Relaxed structures from a DFT study of interstitial C near the interface of SiO2 on 4H-SiC(1-100)

They can include metastable forms and reference structures, such as a clean host or a free molecule. Learned potentials proposed many of the starting structures, and made any amorphous part.

A periodic cell (C81H4O69Si112, charge -2), relaxed in r2SCAN:
266
Lattice="12.3112 0 0 0 10.0772 0 -0.1149 0.7693 25.09" pbc="T T T"
Si 7.624 5.169 0.167
Si 4.531 5.28 0.171
C 7.763 7.074 0.205
C 1.497 7.189 0.241
C 4.611 7.195 0.154
H 3.041 10.031 0.174
Si 10.753 5.147 0.341
Si 1.483 5.299 0.317
C 10.745 7.038 0.367
C 6.081 4.579 1.046
Si 6.102 2.696 1.137
Si 3.031 2.786 1.125
C 9.156 4.543 1.116
Si 3.062 7.765 1.132
Si 6.168 7.773 1.056
Si 9.19 2.7 1.221
Si 12.299 2.656 1.158
C 12.302 4.541 1.171
C 3.038 4.68 1.185
Si 9.218 7.759 1.197
Si 12.285 7.764 1.181
C 3.048 9.634 1.198
C 12.238 9.643 1.191
C 6.173 9.658 1.159
C 9.197 9.655 1.175
Si 1.502 0.197 2.042
Si 4.598 0.205 2.022
C 1.53 2.09 2.029
C 4.557 2.104 2.001
Si 7.671 0.191 2.089
Si 10.727 0.188 2.095
C 7.64 2.088 2.064
C 10.747 2.084 2.068
Si 6.117 5.218 2.872
Si 9.185 5.212 2.909
Si 12.284 5.203 2.946
Si 3.049 5.252 2.949
C 3.058 7.14 2.917
C 6.154 7.118 2.852
C 9.213 7.109 2.944
C 12.288 7.104 2.937
Si 1.514 2.708 3.817
Si 4.576 2.71 3.798
Si 7.659 2.706 3.828
Si 10.745 2.704 3.835
C 1.51 4.597 3.836
C 4.59 4.6 3.798
C 7.652 4.594 3.794
C 10.73 4.592 3.811
Si 1.515 7.748 3.825
Si 7.671 7.735 3.814
Si 10.751 7.732 3.837
Si 4.608 7.752 3.785
C 1.502 9.636 3.817
C 4.601 9.641 3.799
C 7.675 9.624 3.842
C 10.74 9.622 3.848
Si 3.051 0.184 4.697
Si 6.131 0.186 4.708
Si 9.209 0.181 4.738
Si 12.281 0.184 4.726
C 3.046 2.079 4.69
C 6.119 2.079 4.683
C 9.207 2.079 4.715
C 12.282 2.083 4.71
Si 1.501 5.224 5.616
Si 4.592 5.224 5.58
Si 7.667 5.223 5.586
Si 10.738 5.223 5.6
C 1.51 7.119 5.601
C 4.603 7.122 5.564
C 7.675 7.116 5.584
C 10.748 7.114 5.603
C 6.127 4.588 6.448
Si 3.042 2.702 6.468
Si 6.131 2.7 6.459
Si 9.215 2.704 6.499
Si 12.273 2.706 6.495
C 3.048 4.592 6.474
C 9.211 4.593 6.481
C 12.264 4.595 6.502
Si 3.06 7.739 6.479
Si 6.14 7.741 6.474
Si 9.214 7.739 6.499
Si 12.279 7.739 6.506
C 3.047 9.628 6.468
C 6.138 9.629 6.472
C 9.219 9.628 6.501
C 12.279 9.629 6.493
C 4.589 2.071 7.306
C 7.673 2.075 7.346
Si 4.593 10.255 7.349
C 1.496 2.077 7.352
C 10.751 2.088 7.412
Si 1.506 10.26 7.375
Si 7.678 10.259 7.378
Si 10.753 10.264 7.411
Si 6.131 5.215 8.227
C 6.152 7.111 8.231
Si 3.048 5.215 8.266
Si 9.212 5.22 8.282
Si 12.254 5.221 8.306
C 3.062 7.111 8.252
C 9.221 7.115 8.269
C 12.27 7.115 8.281
Si 1.489 2.696 9.135
Si 4.596 2.696 9.067
Si 7.671 2.705 9.128
C 1.49 4.583 9.143
C 4.6 4.584 9.11
C 7.661 4.59 9.087
Si 1.512 7.737 9.145
Si 4.626 7.724 9.134
C 1.501 9.626 9.142
C 4.598 9.608 9.103
C 7.691 9.623 9.139
Si 10.748 2.713 9.228
C 10.723 4.603 9.248
Si 7.682 7.737 9.159
Si 10.737 7.741 9.205
C 10.759 9.634 9.184
C 3.054 2.048 9.897
C 6.116 2.047 9.919
Si 3.063 10.231 9.995
Si 6.134 10.247 9.988
C -0.005 2.094 10.127
C 9.191 2.082 10.057
Si -0.016 10.266 10.098
Si 9.217 10.277 10.069
Si 1.503 5.222 10.929
Si 4.643 5.197 10.922
Si 7.639 5.21 10.87
C 1.518 7.116 10.901
C 4.666 7.099 10.901
C 7.692 7.117 10.928
C 10.726 7.147 11.013
Si 10.691 5.25 11.103
Si 3.063 2.694 11.617
Si 6.082 2.661 11.676
C 6.164 4.525 11.744
C 3.063 4.582 11.719
Si 3.104 7.704 11.733
C 6.149 9.633 11.743
Si -0.004 7.75 11.825
Si 6.183 7.765 11.826
C 3.071 9.561 11.751
C 9.224 9.69 11.849
Si 9.184 2.705 11.867
C 9.059 4.567 11.864
Si 9.18 7.807 11.881
C -0.005 9.619 11.888
Si 0.014 2.753 11.969
C -0.016 4.644 11.953
C 4.546 2.01 12.503
Si 4.599 10.236 12.609
C 1.659 2.046 12.673
C 7.571 2.111 12.66
C 10.748 2.083 12.738
Si 1.594 10.223 12.688
Si 7.634 10.317 12.686
Si 10.773 10.287 12.805
O 8.458 4.923 13.15
O 3.235 7.006 13.192
O 0.022 7.081 13.322
Si 3.184 5.369 13.444
O 6.399 7.436 13.451
O 9.006 7.535 13.502
Si 6.705 4.47 13.641
Si 0.224 5.485 13.648
H 10.69 2.461 13.77
O 2.255 2.483 13.95
O 7.103 2.812 13.857
H 4.617 9.782 14.015
Si 3.955 2.73 14.09
C 4.589 4.473 14.199
O 1.722 5.215 14.188
O 1.757 9.707 14.207
O 7.598 9.658 14.175
Si 7.677 8.022 14.342
O 10.858 9.809 14.373
O 11.501 5.067 14.815
O 6.944 5.152 15.094
O 4.322 2.112 15.529
O 4.574 4.652 15.616
O 2.934 7.83 15.745
Si 1.833 9.025 15.671
O 7.74 7.814 15.935
Si 11.249 9.4 15.902
O 0.304 8.518 15.957
Si 11.318 4.678 16.376
O 11.015 3.084 16.46
Si 6.009 5.153 16.491
O 10.027 8.673 16.63
O 5.317 6.68 16.734
O 2.257 10.162 16.748
O 11.555 0.616 16.808
Si 4.27 3.054 16.898
Si 4.095 7.668 16.903
O 10.067 5.443 17.017
O 2.873 3.882 17.113
O 0.383 4.934 17.221
Si 8.567 8.341 17.247
O 4.629 9.205 17.186
O 7.349 5.361 17.446
Si 11.681 2.034 17.494
O 5.573 3.82 17.48
Si 3.55 10.322 17.741
O 0.892 2.434 17.823
O 4.074 1.738 17.938
Si 1.504 3.937 17.877
O 7.815 9.64 17.946
Si 8.781 5.554 18.013
O 3.215 7.251 18.224
O 8.787 7.175 18.381
O 10.969 2.124 18.945
O 8.988 4.389 19.174
O 3.115 9.733 19.219
O 1.793 4.38 19.41
Si 8.017 10.233 19.467
Si 3.287 8.155 19.553
O 9.59 9.827 19.634
O 7.889 1.811 19.758
O 4.759 7.899 20.185
Si 8.56 3.274 20.288
O 11.669 8.177 20.373
Si 11.246 2.176 20.538
O 2.059 7.69 20.488
O 7.016 9.352 20.462
Si 10.659 9.405 20.752
Si 1.179 4.36 20.884
O 0.154 3.116 21.025
Si 6.094 8.119 21.047
O 11.533 0.664 21.072
O 9.869 2.783 21.132
O 0.388 5.769 21.105
Si 0.601 7.377 21.078
O 6.903 6.712 21.221
O 7.763 4.207 21.41
O 2.41 4.132 21.959
O 9.658 9.014 21.958
Si 7.774 5.673 22.123
O 9.217 6.451 22.335
O 5.525 8.371 22.547
O 0.602 7.916 22.596
Si 9.362 7.91 23.059
O 2.942 8.965 23.119
Si 2.735 4.508 23.489
Si 1.411 8.8 23.648
Si 4.482 8.936 23.612
O 7.298 5.492 23.69
O 0.787 10.321 23.696
O 4.088 5.418 23.754
O 4.951 10.51 23.752
O 7.644 0.904 23.858
O 10.5 0.873 23.892
O 1.455 5.428 23.911
O 7.996 8.263 23.912
H 10.698 5.502 24.02
O 10.642 8.129 24.041
Si 11.988 1.045 24.564
Si 6.171 1.122 24.555
Si 9.072 1.206 24.596
O 2.857 3.263 24.57
O 5.963 2.733 24.746
O -0.091 2.664 24.765
O 9.083 2.829 24.809

A periodic cell (C81H4O69Si112, charge -2), relaxed in r2SCAN:
266
Lattice="12.3112 0 0 0 10.0772 0 -0.1149 0.7693 25.09" pbc="T T T"
Si 7.626 5.164 0.193
Si 4.533 5.273 0.18
C 7.766 7.068 0.205
C 1.489 7.175 0.233
C 4.606 7.187 0.158
H 3.032 10.022 0.174
Si 1.479 5.283 0.308
Si 10.746 5.134 0.352
C 10.746 7.026 0.382
C 6.077 4.57 1.049
Si 6.096 2.685 1.14
Si 3.026 2.774 1.122
C 9.151 4.532 1.124
Si 3.054 7.754 1.136
Si 6.164 7.767 1.061
Si 12.291 2.641 1.155
Si 9.181 2.688 1.226
C 12.299 4.526 1.16
C 3.034 4.669 1.176
Si 9.214 7.752 1.206
Si 12.281 7.751 1.193
C 3.04 9.622 1.197
C 6.165 9.649 1.16
C 9.189 9.646 1.18
C 12.23 9.629 1.192
Si 1.496 0.185 2.046
Si 4.589 0.195 2.029
C 1.524 2.078 2.021
C 4.549 2.094 1.998
Si 7.661 0.182 2.099
Si 10.719 0.178 2.102
C 7.631 2.078 2.064
C 10.74 2.073 2.066
Si 3.038 5.24 2.947
Si 6.106 5.208 2.88
Si 9.173 5.203 2.919
Si 12.273 5.191 2.94
C 3.046 7.129 2.915
C 6.143 7.108 2.85
C 9.2 7.1 2.946
C 12.279 7.092 2.94
Si 1.503 2.696 3.814
Si 4.564 2.699 3.802
Si 7.643 2.696 3.834
Si 10.732 2.695 3.837
C 1.497 4.585 3.818
C 4.578 4.59 3.797
C 7.637 4.584 3.794
C 10.721 4.582 3.802
Si 1.503 7.737 3.83
Si 4.595 7.741 3.792
Si 7.656 7.726 3.823
Si 10.738 7.723 3.843
C 1.491 9.626 3.818
C 4.588 9.63 3.802
C 7.66 9.614 3.846
C 10.726 9.612 3.851
Si 3.039 0.172 4.706
Si 6.114 0.175 4.721
Si 9.192 0.173 4.746
Si 12.269 0.174 4.729
C 3.032 2.067 4.687
C 6.103 2.069 4.686
C 9.191 2.07 4.713
C 12.271 2.072 4.703
Si 1.479 5.214 5.597
Si 4.576 5.213 5.588
Si 7.646 5.212 5.592
Si 10.717 5.215 5.594
C 1.492 7.11 5.598
C 4.583 7.111 5.568
C 7.652 7.105 5.587
C 10.728 7.107 5.602
C 3.014 4.579 6.445
Si 3.025 2.689 6.468
Si 6.11 2.692 6.469
Si 9.187 2.7 6.502
Si 12.256 2.697 6.489
C 6.109 4.579 6.459
C 9.194 4.587 6.467
C 12.248 4.586 6.48
Si 3.04 7.729 6.487
Si 6.118 7.727 6.492
Si 9.188 7.732 6.505
Si 12.259 7.731 6.507
C 3.031 9.617 6.476
C 6.117 9.615 6.481
C 9.193 9.622 6.505
C 12.262 9.62 6.494
C 4.567 2.05 7.31
C 1.477 2.067 7.351
C 7.646 2.071 7.354
C 10.731 2.079 7.395
Si 1.49 10.249 7.381
Si 4.578 10.237 7.373
Si 7.649 10.257 7.396
Si 10.729 10.256 7.407
Si 3.002 5.207 8.226
C 6.124 7.1 8.248
Si 6.119 5.204 8.256
Si 9.178 5.217 8.27
Si 12.229 5.215 8.277
C 3.034 7.102 8.254
C 9.185 7.112 8.265
C 12.244 7.108 8.28
C 4.526 4.554 9.035
Si 1.464 2.686 9.133
Si 4.572 2.675 9.074
Si 7.633 2.711 9.145
C 1.452 4.575 9.129
C 7.667 4.587 9.111
C 4.58 9.591 9.131
Si 10.72 2.706 9.2
C 10.707 4.596 9.198
Si 1.488 7.727 9.15
Si 4.607 7.708 9.171
Si 7.645 7.745 9.186
Si 10.696 7.736 9.194
C 1.48 9.616 9.151
C 7.657 9.626 9.151
C 10.733 9.627 9.178
C 3.024 2.027 9.91
C 6.08 2.036 9.952
C 9.171 2.066 10.028
Si 3.047 10.206 10.014
C -0.04 2.087 10.111
Si 6.112 10.216 10.073
Si -0.046 10.258 10.088
Si 9.185 10.263 10.064
Si 4.493 5.172 10.8
Si 1.425 5.22 10.914
C 4.602 7.045 10.908
C 1.476 7.111 10.92
C 7.669 7.137 10.927
Si 7.575 5.248 10.976
Si 10.671 5.244 11.013
C 10.675 7.144 11.001
C 5.994 4.495 11.524
Si 3.012 2.679 11.617
Si 6.014 2.689 11.707
C 2.956 4.562 11.716
Si 9.17 2.683 11.807
C 9.126 4.54 11.833
Si 3.094 7.674 11.751
Si 12.248 7.751 11.802
C 3.055 9.546 11.785
C 6.128 9.637 11.826
Si -0.046 2.739 11.942
C 12.215 4.638 11.934
Si 9.108 7.818 11.882
C -0.039 9.613 11.88
C 9.194 9.696 11.853
Si 6.167 7.279 12.134
C 4.476 2.064 12.597
C 1.584 2.028 12.66
C 10.706 2.064 12.725
C 7.559 2.177 12.652
C 6.417 5.448 12.655
Si 1.559 10.204 12.674
Si 4.598 10.238 12.656
Si 7.599 10.359 12.7
Si 10.737 10.275 12.79
O 3.232 6.924 13.222
O 9.074 4.773 13.302
O 12.222 7.102 13.313
Si 2.985 5.321 13.416
O 8.901 7.561 13.528
Si 0.064 5.504 13.616
H 10.63 2.469 13.743
Si 7.472 4.605 13.812
O 6.311 7.754 13.773
O 7.309 2.935 13.895
O 2.105 2.494 13.965
Si 3.758 2.768 14.111
H 4.542 9.827 14.077
O 1.552 5.23 14.174
O 1.716 9.693 14.21
O 3.979 4.396 14.32
O 7.755 9.852 14.265
Si 7.693 8.228 14.441
O 10.855 9.782 14.368
O 11.41 5.14 14.865
O 7.285 5.056 15.36
O 4.214 2.114 15.501
Si 1.821 8.992 15.646
O 2.872 7.748 15.74
Si 11.277 9.434 15.888
O 7.781 7.906 16.04
O 0.305 8.511 15.996
Si 11.305 4.732 16.41
O 5.182 6.417 16.416
O 11.017 3.142 16.524
Si 6.263 5.203 16.586
O 11.66 0.681 16.721
O 10.081 8.773 16.725
O 2.346 10.11 16.718
Si 4.095 7.539 16.794
Si 4.234 2.893 16.91
O 5.543 3.81 17.006
O 2.992 3.929 17.091
O 10.029 5.466 17.083
O 4.702 9.053 17.082
O 0.418 4.987 17.209
Si 8.629 8.426 17.328
Si 11.759 2.065 17.467
O 0.986 2.487 17.723
Si 3.65 10.179 17.684
Si 1.566 3.996 17.828
O 7.261 5.444 17.824
O 4.198 1.613 17.93
O 7.839 9.698 18.03
Si 8.822 5.618 18.161
O 3.37 7.106 18.198
O 8.849 7.242 18.459
O 11.103 2.088 18.944
O 3.235 9.61 19.156
O 9.07 4.41 19.254
O 1.876 4.385 19.37
Si 3.396 8.035 19.523
Si 8.069 10.254 19.556
O 9.647 9.861 19.676
O 7.939 1.836 19.831
O 4.865 7.823 20.16
O 11.743 8.175 20.324
Si 8.648 3.275 20.365
O 2.134 7.617 20.43
Si 11.351 2.148 20.541
O 7.066 9.357 20.532
Si 10.736 9.389 20.763
Si 1.257 4.36 20.855
O 0.265 3.092 20.994
O 0.431 5.752 21.05
Si 0.663 7.359 21.041
O 9.982 2.769 21.142
Si 6.152 8.095 21.089
O 11.623 10.716 21.085
O 6.974 6.697 21.245
O 7.835 4.187 21.47
O 2.478 4.158 21.936
O 9.736 8.968 21.952
Si 7.83 5.663 22.173
O 9.274 6.429 22.358
O 0.65 7.908 22.549
O 5.517 8.334 22.554
Si 9.411 7.893 23.078
O 2.946 8.963 23.115
Si 2.757 4.51 23.49
Si 1.413 8.789 23.648
Si 4.481 8.922 23.624
O 7.318 5.482 23.711
O 0.772 10.3 23.689
O 4.964 10.492 23.737
O 4.106 5.42 23.752
O 7.643 0.891 23.858
O 10.489 0.858 23.891
O 1.465 5.42 23.892
O 8.029 8.241 23.903
H 10.685 5.495 24.029
O 10.687 8.121 24.055
Si 11.979 1.026 24.57
Si 6.169 1.112 24.562
Si 9.066 1.196 24.607
O 2.862 3.257 24.557
O 5.959 2.723 24.743
O -0.099 2.646 24.759
O 9.075 2.819 24.81

A periodic cell (C81H4O69Si112, charge -1, net moment 1 μB), relaxed in r2SCAN:
266
Lattice="12.3112 0 0 0 10.0772 0 -0.1149 0.7693 25.09" pbc="T T T"
C 4.612 7.197 0.148
Si 7.627 5.169 0.176
Si 4.533 5.283 0.165
C 7.764 7.075 0.203
C 1.499 7.19 0.238
H 3.044 10.037 0.17
Si 10.756 5.15 0.345
Si 1.487 5.3 0.311
C 10.746 7.041 0.368
C 6.08 4.582 1.048
Si 6.102 2.699 1.135
Si 3.034 2.791 1.12
C 9.158 4.547 1.122
Si 3.064 7.77 1.125
Si 6.167 7.778 1.05
Si 9.191 2.704 1.221
Si 12.302 2.659 1.155
C -0.004 4.544 1.171
C 3.042 4.684 1.181
Si 9.218 7.764 1.194
Si 12.287 7.768 1.177
C 3.051 9.639 1.194
C 12.241 9.647 1.188
C 6.173 9.662 1.156
C 9.198 9.66 1.173
Si 1.506 0.203 2.038
Si 4.6 0.212 2.019
C 1.535 2.096 2.028
C 4.558 2.11 2.003
Si 7.671 0.197 2.085
Si 10.729 0.194 2.09
C 7.64 2.094 2.065
C 10.749 2.089 2.068
C 6.153 7.125 2.85
Si 6.115 5.226 2.871
Si 9.185 5.22 2.91
Si 12.289 5.21 2.945
Si 3.053 5.26 2.944
C 3.061 7.148 2.913
C 9.212 7.117 2.944
C 12.291 7.111 2.937
Si 1.52 2.717 3.814
Si 4.577 2.72 3.798
Si 7.657 2.715 3.827
Si 10.748 2.713 3.832
C 1.518 4.606 3.836
C 4.591 4.61 3.802
C 7.649 4.603 3.796
C 10.732 4.6 3.81
Si 7.668 7.745 3.809
Si 10.752 7.742 3.831
Si 1.52 7.757 3.82
Si 4.609 7.762 3.781
C 1.507 9.645 3.816
C 7.674 9.633 3.842
C 10.742 9.631 3.847
C 4.601 9.651 3.801
Si 3.054 0.195 4.698
Si 6.13 0.197 4.707
Si 9.209 0.192 4.732
Si 12.286 0.195 4.718
C 3.05 2.092 4.699
C 6.118 2.091 4.691
C 9.206 2.089 4.714
C 12.288 2.092 4.707
Si 1.511 5.237 5.613
Si 4.593 5.238 5.583
Si 7.662 5.236 5.583
Si 10.74 5.235 5.591
C 1.517 7.132 5.6
C 4.602 7.135 5.567
C 7.67 7.129 5.584
C 10.748 7.126 5.6
Si -0.029 2.718 6.485
Si 3.048 2.718 6.476
Si 6.128 2.715 6.464
Si 9.213 2.716 6.493
C 3.057 4.608 6.492
C 6.124 4.604 6.463
C 9.207 4.605 6.475
C 12.272 4.607 6.487
Si -0.029 7.754 6.493
Si 3.063 7.754 6.481
Si 6.136 7.756 6.473
Si 9.21 7.754 6.486
C -0.026 9.643 6.49
C 3.051 9.643 6.475
C 6.136 9.644 6.477
C 9.218 9.643 6.5
C 4.592 2.092 7.334
C 1.502 2.094 7.362
C 7.668 2.091 7.354
C 10.757 2.099 7.395
Si 1.51 10.277 7.374
Si 4.594 10.273 7.357
Si 7.677 10.274 7.374
Si 10.757 10.278 7.397
Si 6.124 5.236 8.239
C 6.144 7.13 8.241
Si 3.058 5.236 8.286
Si 9.209 5.238 8.26
Si 12.264 5.238 8.273
C -0.039 7.132 8.269
C 3.063 7.131 8.265
C 9.211 7.132 8.258
Si 1.495 2.714 9.141
Si 4.598 2.722 9.097
Si 7.668 2.719 9.129
C 1.487 4.603 9.14
C 7.659 4.606 9.095
Si 4.623 7.746 9.148
Si 1.507 7.759 9.141
C 1.506 9.648 9.149
C 4.6 9.632 9.12
C 7.687 9.645 9.143
Si 10.76 2.724 9.193
C 4.612 4.611 9.172
C 10.731 4.615 9.196
Si 7.677 7.758 9.151
Si 10.733 7.76 9.175
C 10.766 9.65 9.174
C 3.058 2.076 9.936
C 6.117 2.085 9.969
C 9.205 2.088 10.021
Si 3.063 10.258 10.007
Si 6.135 10.278 9.999
C -0.006 2.111 10.122
Si -0.013 10.285 10.095
Si 9.226 10.284 10.051
Si 1.48 5.247 10.912
Si 7.648 5.239 10.852
C 1.501 7.142 10.904
C 4.658 7.129 10.935
C 7.681 7.14 10.928
Si 4.648 5.233 11.005
Si 10.72 5.264 11.005
C 10.712 7.16 10.971
Si 3.053 2.72 11.661
Si 6.079 2.691 11.736
C 3.021 4.611 11.741
Si 3.083 7.745 11.738
Si 9.221 2.691 11.8
C 9.131 4.564 11.762
Si -0.037 7.776 11.803
Si 6.177 7.808 11.834
C 3.075 9.601 11.77
C 6.15 9.679 11.757
C 9.235 9.702 11.838
C 6.217 4.564 11.873
C -0.053 4.659 11.917
Si 9.181 7.824 11.859
C -0.004 9.639 11.893
Si 0.002 2.764 11.957
C 4.538 2.079 12.608
C 7.62 2.124 12.638
Si 4.601 10.277 12.643
C 1.637 2.062 12.697
C 10.744 2.089 12.732
Si 1.591 10.234 12.716
Si 7.658 10.334 12.675
Si 10.778 10.289 12.815
O 8.73 4.942 13.13
O 3.142 7.044 13.205
O 12.178 7.113 13.299
Si 2.94 5.432 13.431
O 6.395 7.493 13.455
O 8.993 7.555 13.482
Si 7.187 4.474 13.578
Si 0.033 5.517 13.61
H 10.663 2.485 13.755
O 7.335 2.842 13.89
O 2.186 2.523 13.987
H 4.629 9.794 14.039
Si 3.865 2.742 14.215
O 1.51 5.285 14.182
O 1.793 9.711 14.236
O 7.625 9.708 14.178
Si 7.681 8.074 14.326
C 4.131 4.548 14.414
O 10.865 9.798 14.38
O 11.342 5.061 14.789
O 6.842 5.172 14.942
O 4.496 5.246 15.476
O 4.249 2.009 15.599
Si 1.871 8.989 15.689
O 3.004 7.816 15.772
O 7.736 7.809 15.904
O 0.333 8.483 15.946
Si 11.264 9.355 15.905
O 11.04 3.045 16.434
Si 11.325 4.643 16.357
Si 5.996 5.182 16.41
O 10.041 8.612 16.631
O 11.573 0.568 16.813
O 2.28 10.11 16.8
Si 4.237 2.831 17.019
O 5.457 6.681 16.961
Si 4.141 7.598 16.958
O 2.951 3.82 17.119
O 0.45 4.897 17.103
O 10.131 5.401 17.101
O 5.537 3.74 17.161
Si 8.56 8.304 17.234
O 7.426 5.151 17.254
O 4.65 9.14 17.28
Si 11.707 1.998 17.474
O 0.927 2.41 17.77
Si 1.531 3.916 17.836
Si 3.535 10.196 17.84
O 7.825 9.609 17.934
Si 8.765 5.474 17.985
O 4.101 1.612 18.088
O 3.204 7.161 18.233
O 8.684 7.094 18.333
O 11.005 2.105 18.924
O 8.922 4.344 19.177
O 3.069 9.612 19.291
O 1.773 4.369 19.374
Si 8.024 10.181 19.468
Si 3.279 8.025 19.594
O 9.598 9.771 19.617
O 7.892 1.759 19.775
O 4.766 7.798 20.187
Si 8.56 3.226 20.309
O 11.674 8.127 20.369
O 7.012 9.293 20.441
Si 11.269 2.134 20.522
O 2.063 7.541 20.521
Si 10.668 9.36 20.743
Si 1.18 4.328 20.869
O 0.192 3.055 21.005
Si 6.097 8.062 21.049
O 11.545 10.696 21.045
O 9.895 2.749 21.113
O 0.343 5.706 21.114
Si 0.582 7.311 21.099
O 6.91 6.661 21.232
O 7.783 4.159 21.444
O 2.42 4.134 21.941
O 9.662 8.988 21.949
Si 7.789 5.635 22.143
O 9.225 6.429 22.345
O 5.519 8.355 22.535
O 0.596 7.895 22.598
Si 9.361 7.894 23.061
O 2.939 8.958 23.106
Si 2.739 4.508 23.479
Si 1.409 8.793 23.641
Si 4.481 8.931 23.602
O 4.091 5.42 23.746
O 7.306 5.471 23.705
O 0.78 10.312 23.686
O 4.958 10.503 23.74
O 7.646 0.906 23.855
O 10.5 0.876 23.887
O 1.459 5.427 23.904
O 7.992 8.252 23.905
H 10.7 5.5 24.025
O 10.639 8.129 24.042
Si 11.989 1.045 24.559
Si 6.171 1.123 24.55
Si 9.073 1.211 24.593
O 2.86 3.266 24.564
O 5.96 2.733 24.745
O -0.087 2.664 24.764
O 9.083 2.833 24.81
